Relaxed point defects in ZrTa2C3 (P-3m1)

Each is one defect in a periodic cell, named by the atoms that it adds and removes. Nearby atoms may have rearranged, and its site needn't be the most stable one. Unless it was free, the lattice is the bulk crystal's, which may come from another functional.

One C vacancy (C26Ta18Zr9), relaxed in r2SCAN:
53
Lattice="9.6178 0 0 -4.8089 8.3292 0 4.8089 2.7764 7.8739" pbc="T T T"
Zr -1.584 2.776 0
Zr 1.584 2.776 0
Zr 4.809 2.776 0
Zr -3.197 5.569 0
Zr 3.197 5.569 0
Zr -1.612 8.313 0
Zr 1.612 8.313 0
Zr 4.809 8.329 0.027
C 3.197 1.846 1.416
C 6.421 1.846 1.416
C 9.618 1.841 1.415
C 1.602 4.628 1.411
C 4.809 4.638 1.416
C 8.015 4.628 1.411
C 0 7.403 1.411
C 3.214 7.409 1.415
C 6.403 7.409 1.415
Ta 1.68 0.97 2.616
Ta 7.937 0.97 2.616
Ta 4.809 6.389 2.616
Ta 3.181 3.716 2.69
Ta 6.436 3.716 2.69
Ta 9.618 3.672 2.669
Ta 1.628 6.493 2.669
Ta 7.989 6.493 2.669
Ta 0 9.226 2.69
C 4.809 2.776 3.944
C 8.021 2.765 3.937
C 11.214 2.765 3.937
C 0 5.553 3.93
C 3.212 5.564 3.937
C 6.405 5.564 3.937
C 1.616 8.329 3.937
C 8.002 8.329 3.937
Ta 3.18 1.836 5.205
Ta 6.437 1.836 5.205
Ta 1.628 4.613 5.184
Ta 7.99 4.613 5.184
Ta 4.809 4.657 5.205
Ta 0 7.432 5.184
Ta 9.618 1.94 5.258
Ta 3.128 7.359 5.258
Ta 6.489 7.359 5.258
C 3.207 3.702 6.463
C 6.411 3.702 6.463
C 9.618 3.692 6.458
C 1.612 6.483 6.458
C 4.809 6.488 6.458
C 8.006 6.483 6.458
C 3.214 9.25 6.458
C 6.403 9.25 6.458
C 0 9.255 6.463
Zr 4.809 8.329 7.847
